Relaxed point defects in GaHgSbTe (Pmn21)

Each is one defect in a periodic cell, named by the atoms that it adds and removes. Nearby atoms may have rearranged, and its site needn't be the most stable one. Unless it was free, the lattice is the bulk crystal's, which may come from another functional.

Ga in place of one Te atom (Ga13Hg12Sb12Te11, charge -1), loosely relaxed in r2SCAN:
48
Lattice="0 9.039 -6.368 0 9.039 6.368 13.2804 0 0" pbc="T T T"
Sb 6.64 9.965 -5.054
Sb 2.194 10.162 -4.873
Sb 11.092 10.153 -4.88
Ga 2.174 7.94 -3.392
Ga 11.11 7.936 -3.393
Hg 6.64 12.114 -3.42
Ga 6.641 7.956 -3.284
Hg 2.207 12.093 -2.726
Hg 11.07 12.083 -2.741
Sb 8.894 8.047 -1.851
Sb 0.001 7.912 -1.825
Sb 4.391 8.046 -1.849
Te 0.005 3.379 -1.48
Te 4.41 3.394 -1.466
Te 8.878 3.391 -1.466
Ga 13.277 12.286 -1.438
Te 4.648 12.426 -1.382
Te 8.638 12.423 -1.383
Hg 13.277 14.732 -0.627
Ga -0.001 10.072 -0.336
Ga 4.365 1.108 -0.1
Ga 8.913 1.107 -0.098
Ga 4.443 10.093 -0.131
Ga 8.842 10.09 -0.127
Ga 0.005 1.149 -0.048
Hg 13.278 5.903 0.037
Hg 4.353 6.012 -0.015
Hg 8.93 6.01 -0.022
Hg 4.374 15.06 0.024
Hg 8.897 15.056 0.018
Sb 2.174 10.028 1.282
Sb 11.112 10.024 1.286
Sb 6.641 9.945 1.392
Te 2.069 14.695 1.615
Te 11.202 14.691 1.61
Te 6.643 5.707 1.715
Te 6.639 14.714 1.738
Te 2.212 5.636 1.819
Te 11.065 5.632 1.822
Ga 2.186 8.007 3.021
Ga 11.089 8.005 3.024
Hg 2.223 12.104 3.074
Hg 6.644 12.063 3.132
Hg 11.068 12.104 3.073
Ga 6.637 7.961 3.154
Sb 4.369 8.085 4.577
Sb 8.906 8.086 4.578
Sb 13.278 8.175 4.559

Ga in place of one Te atom (Ga13Hg12Sb12Te11, charge -3), loosely relaxed in r2SCAN:
48
Lattice="0 9.039 -6.368 0 9.039 6.368 13.2804 0 0" pbc="T T T"
Sb 6.641 10.028 -5.018
Sb 2.231 10.094 -5.011
Sb 11.05 10.095 -5.012
Ga 2.189 8.037 -3.335
Ga 6.642 7.999 -3.297
Ga 11.094 8.039 -3.335
Hg 6.646 12.035 -3.121
Hg 1.791 12.038 -3.009
Hg 11.502 12.043 -3.018
Sb 4.41 8.127 -1.819
Sb 8.872 8.129 -1.818
Sb 0.001 8.156 -1.782
Te 4.383 12.405 -1.474
Te 8.908 12.407 -1.476
Te 0.003 3.382 -1.432
Te 4.422 3.365 -1.423
Te 8.862 3.368 -1.422
Ga 0.003 12.409 -1.289
Hg 0 14.679 -0.268
Ga 0 10.294 -0.153
Ga 0.001 1.033 -0.139
Ga 4.41 1.016 -0.148
Ga 8.87 1.018 -0.15
Hg 13.278 6.031 -0.07
Ga 4.41 10.161 -0.084
Ga 8.875 10.163 -0.084
Hg 4.374 6.054 -0.038
Hg 8.901 6.057 -0.036
Hg 4.388 14.952 0
Hg 8.888 14.951 0
Sb 2.191 9.987 1.4
Sb 6.642 10.009 1.39
Sb 11.092 9.989 1.404
Te 2.207 5.65 1.73
Te 6.639 5.616 1.69
Te 11.069 5.652 1.731
Te 6.638 14.714 1.782
Te 2.163 14.753 1.776
Te 11.115 14.756 1.774
Ga 6.638 7.904 3.038
Ga 2.194 7.941 3.074
Ga 11.08 7.942 3.075
Hg 2.21 12.11 3.126
Hg 11.074 12.116 3.126
Hg 6.643 12.075 3.187
Sb 4.433 7.99 4.552
Sb 8.84 7.99 4.552
Sb 13.277 8.006 4.599

Ga in place of one Te atom (Ga13Hg12Sb12Te11, charge +2, atomic moments summing to 0.5 μB), relaxed in r2SCAN:
48
Lattice="0 9.039 -6.368 0 9.039 6.368 13.2804 0 0" pbc="T T T"
Sb 2.168 9.943 -4.995
Sb 11.066 9.947 -5.002
Sb 6.635 10.033 -4.951
Hg 2.401 12.158 -3.369
Hg 10.972 12.186 -3.376
Ga 2.227 7.902 -3.267
Ga 6.637 7.948 -3.308
Ga 11.038 7.911 -3.272
Hg 6.664 12.107 -3.186
Ga 13.258 11.543 -2.075
Sb 13.273 8.002 -1.81
Sb 4.44 8.062 -1.797
Sb 8.829 8.067 -1.796
Te -0.001 3.445 -1.433
Te 4.423 3.407 -1.417
Te 8.858 3.401 -1.421
Te 8.924 12.445 -1.426
Te 4.397 12.45 -1.41
Ga 4.439 1.134 -0.079
Ga 8.822 1.119 -0.097
Ga 13.256 1.162 -0.138
Ga 4.447 10.127 -0.133
Ga 8.858 10.13 -0.131
Hg 4.48 5.999 -0.012
Hg 8.76 5.998 -0.023
Ga 0.044 10.005 -0.032
Hg 8.832 15.05 0
Hg 4.446 15.06 0.021
Hg 13.269 5.981 0.054
Hg 13.274 15.393 0.2
Sb 2.265 10.011 1.397
Sb 11.066 10.027 1.369
Sb 6.65 10.05 1.372
Te 11.028 5.716 1.743
Te 2.224 14.659 1.748
Te 11.046 14.664 1.748
Te 2.219 5.702 1.767
Te 6.626 5.683 1.813
Te 6.644 14.677 1.764
Ga 2.253 7.983 3.128
Ga 6.637 8.017 3.083
Ga 11.033 7.994 3.113
Hg 2.214 12.039 3.217
Hg 11.068 12.04 3.206
Hg 6.641 12.065 3.201
Sb -0.001 8.151 4.544
Sb 4.446 8.086 4.615
Sb 8.833 8.083 4.598

Ga in place of one Te atom (Ga13Hg12Sb12Te11, charge -2, atomic moments summing to 0.6 μB), loosely relaxed in r2SCAN:
48
Lattice="0 9.039 -6.368 0 9.039 6.368 13.2804 0 0" pbc="T T T"
Sb 6.643 9.991 -5.037
Sb 2.218 10.115 -4.93
Sb 11.073 10.117 -4.93
Ga 2.179 7.97 -3.352
Ga 11.106 7.971 -3.352
Ga 6.643 7.981 -3.282
Hg 6.64 12.06 -3.27
Hg 2.046 12.058 -2.857
Hg 11.233 12.061 -2.854
Sb 0.001 8.026 -1.789
Sb 4.4 8.088 -1.826
Sb 8.884 8.089 -1.825
Te 0.005 3.382 -1.448
Te 4.412 3.382 -1.439
Te 8.874 3.383 -1.44
Ga 0.004 12.338 -1.391
Te 4.523 12.423 -1.417
Te 8.76 12.423 -1.416
Hg 13.272 14.707 -0.486
Ga 13.276 10.188 -0.248
Ga 0.005 1.097 -0.079
Ga 4.387 1.062 -0.122
Ga 8.898 1.066 -0.119
Ga 4.424 10.131 -0.101
Ga 8.855 10.13 -0.097
Hg 0 5.962 0.004
Hg 4.369 6.035 -0.017
Hg 8.917 6.032 -0.02
Hg 4.378 15.02 0.029
Hg 8.892 15.018 0.027
Sb 2.18 10.009 1.344
Sb 11.1 10.007 1.348
Sb 6.639 9.978 1.396
Te 6.643 5.654 1.712
Te 2.1 14.717 1.689
Te 11.17 14.718 1.688
Te 2.215 5.645 1.788
Te 11.066 5.646 1.791
Te 6.638 14.715 1.772
Ga 6.639 7.93 3.097
Ga 2.197 7.981 3.055
Ga 11.078 7.982 3.057
Hg 2.213 12.11 3.1
Hg 11.077 12.112 3.101
Hg 6.642 12.067 3.168
Sb 4.407 8.038 4.571
Sb 8.869 8.041 4.574
Sb 13.278 8.108 4.577

Ga in place of one Hg atom (Ga13Hg11Sb12Te12, charge +1), relaxed in r2SCAN:
48
Lattice="0 9.039 -6.368 0 9.039 6.368 13.2804 0 0" pbc="T T T"
Sb 6.643 10.038 -5.003
Sb 2.217 10.06 -4.972
Sb 11.067 10.06 -4.974
Ga 2.191 7.99 -3.321
Ga 6.639 7.974 -3.326
Ga 11.091 7.993 -3.318
Hg 2.262 12.128 -3.182
Hg 6.646 12.071 -3.185
Hg 11.012 12.138 -3.198
Sb 4.419 8.04 -1.834
Sb 8.859 8.042 -1.835
Sb 0.001 8.102 -1.802
Te 4.429 3.403 -1.463
Te 8.86 3.405 -1.464
Te 0.003 3.372 -1.432
Te 4.438 12.405 -1.399
Te 8.849 12.41 -1.398
Te 13.276 12.508 -1.398
Ga 0.002 1.079 -0.079
Ga 4.423 1.109 -0.122
Ga 8.861 1.108 -0.125
Ga 0 10.142 -0.072
Ga 4.414 10.077 -0.116
Ga 8.868 10.079 -0.118
Hg 0.002 6.022 -0.015
Hg 4.448 6 -0.018
Hg 8.827 6.002 -0.021
Ga 0 14.876 0.01
Hg 4.466 15.029 -0.044
Hg 8.814 15.034 -0.04
Sb 2.207 9.986 1.408
Sb 6.641 9.987 1.359
Sb 11.075 9.988 1.408
Te 2.111 14.724 1.645
Te 11.168 14.729 1.646
Te 2.218 5.655 1.734
Te 11.06 5.662 1.732
Te 6.639 5.646 1.762
Te 6.64 14.684 1.753
Ga 2.202 7.918 3.107
Ga 11.078 7.922 3.109
Ga 6.639 7.957 3.064
Hg 6.645 12.042 3.155
Hg 2.203 12.061 3.171
Hg 11.086 12.069 3.165
Sb 4.429 8.076 4.571
Sb 8.849 8.076 4.57
Sb 0 7.948 4.681

Ga in place of one Hg atom (Ga13Hg11Sb12Te12, charge -1), relaxed in r2SCAN:
48
Lattice="0 9.039 -6.368 0 9.039 6.368 13.2804 0 0" pbc="T T T"
Sb 2.209 9.968 -5.04
Sb 6.646 9.989 -4.981
Sb 11.08 9.97 -5.034
Ga 6.642 7.933 -3.297
Ga 2.224 7.993 -3.267
Ga 11.053 7.994 -3.263
Hg 2.255 12.026 -3.258
Hg 6.644 12.113 -3.26
Hg 11.047 12.025 -3.246
Sb -0.001 8.065 -1.785
Sb 4.435 8.108 -1.796
Sb 8.842 8.108 -1.787
Te 0.011 12.38 -1.539
Te 4.44 12.47 -1.475
Te 8.852 12.475 -1.481
Te 0.002 3.35 -1.402
Te 4.432 3.381 -1.382
Te 8.844 3.379 -1.394
Ga 0.002 0.977 -0.207
Ga 4.451 1.045 -0.13
Ga 8.841 1.05 -0.129
Ga 0 10.139 -0.138
Ga 4.461 10.181 -0.124
Ga 8.81 10.189 -0.124
Hg 4.385 6.034 -0.031
Hg 8.895 6.024 -0.032
Hg 13.279 5.99 -0.003
Hg 4.297 15.077 -0.017
Hg 8.981 15.076 -0.015
Ga 13.273 14.784 0.18
Sb 2.23 10.048 1.343
Sb 11.047 10.051 1.337
Sb 6.637 10.072 1.431
Te 6.64 5.682 1.704
Te 6.639 14.728 1.664
Te 2.217 5.668 1.754
Te 11.063 5.663 1.755
Te 2.302 14.676 1.965
Te 10.971 14.679 1.972
Ga 2.165 8.019 3.03
Ga 11.115 8.02 3.022
Ga 6.642 7.965 3.052
Hg 2.227 12.009 3.23
Hg 11.06 12.005 3.231
Hg 6.63 12.187 3.174
Sb 13.278 7.916 4.545
Sb 4.407 8.071 4.511
Sb 8.875 8.071 4.515

Te in place of one Sb atom (Ga24Hg24Sb23Te25, charge +1), relaxed in r2SCAN:
96
Lattice="0 9.039 -12.736 0 -9.039 -12.736 -13.2804 9.039 0" pbc="T T T"
Sb -2.218 0.955 -24.103
Te -6.64 5.654 -23.72
Ga -11.061 7.952 -22.397
Hg -2.298 3.04 -22.349
Hg -6.643 3.053 -22.339
Sb -13.279 8.058 -20.913
Sb -8.842 8.058 -20.913
Te -0.002 3.333 -20.617
Te -8.839 3.385 -20.526
Te -4.446 3.37 -20.526
Ga -4.435 1.06 -19.214
Ga -0.004 1.071 -19.212
Hg -4.501 5.962 -19.164
Ga -8.847 10.102 -19.215
Hg -0.001 -3.044 -19.129
Hg -8.852 5.991 -19.131
Sb -6.639 0.973 -17.714
Sb -2.218 0.98 -17.727
Sb -11.067 10.022 -17.732
Sb -6.644 10.015 -17.715
Te -2.21 -3.376 -17.351
Te -11.069 5.668 -17.356
Te -6.655 5.652 -17.33
Te -2.281 5.668 -17.34
Ga -6.636 -1.077 -16.022
Ga -2.21 -1.074 -16.035
Hg -11.074 3.085 -15.96
Ga -11.068 7.969 -16.037
Ga -6.641 7.963 -16.028
Ga -2.212 7.968 -16.016
Hg -2.217 3.048 -15.944
Hg -6.628 3.052 -15.936
Hg -11.064 12.087 -15.948
Sb -8.852 -0.99 -14.538
Sb -4.418 -0.988 -14.537
Sb -4.43 8.046 -14.536
Sb -13.279 8.062 -14.543
Sb -8.858 8.053 -14.542
Te -13.278 3.373 -14.161
Te -8.859 3.368 -14.168
Te 0 3.375 -14.173
Te -8.863 12.403 -14.152
Te -4.419 3.364 -14.149
Ga -8.854 1.063 -12.856
Ga 0.001 1.072 -12.854
Ga -4.43 10.099 -12.856
Hg -4.436 -3.079 -12.776
Hg -0.003 -3.066 -12.791
Ga -13.278 1.069 -12.847
Ga -4.417 1.056 -12.842
Hg -8.844 5.961 -12.783
Hg -4.43 5.961 -12.77
Hg -0.002 5.956 -12.762
Ga -8.862 10.095 -12.846
Hg -8.852 15.001 -12.775
Sb -11.061 0.96 -11.362
Sb -6.639 0.974 -11.368
Sb -6.643 10.011 -11.367
Sb -2.197 0.999 -11.343
Sb -11.081 10.039 -11.345
Te -2.202 -3.38 -10.976
Te -2.215 5.65 -10.98
Te -11.076 5.661 -10.982
Te -6.645 5.654 -10.984
Te -11.065 14.691 -10.982
Ga -6.636 -1.075 -9.682
Ga -2.263 -1.079 -9.699
Ga -11.015 7.96 -9.7
Ga -6.644 7.962 -9.681
Ga -2.214 7.951 -9.661
Hg -10.982 3.048 -9.609
Hg -6.63 3.053 -9.602
Hg -2.239 3.079 -9.57
Hg -11.035 12.121 -9.573
Sb -4.436 -0.975 -8.164
Sb -8.844 8.063 -8.161
Sb -4.434 8.055 -8.178
Te 0 -1.05 -8.104
Te -8.83 3.372 -7.791
Te -4.437 3.382 -7.789
Te -13.278 12.399 -7.805
Ga -4.44 1.083 -6.48
Ga -8.841 10.124 -6.481
Ga -0.002 1.122 -6.419
Hg -8.784 5.962 -6.423
Hg -4.426 5.989 -6.394
Hg -0.003 -3.375 -6.247
Sb -2.232 0.976 -4.976
Sb -11.049 10.019 -4.98
Te -11.003 5.668 -4.601
Te -6.626 5.652 -4.594
Ga -11.07 7.971 -3.284
Hg -6.65 3.053 -3.199
Hg -2.205 3.081 -3.22
Sb 0 -0.993 -1.793
Te -4.421 3.367 -1.428
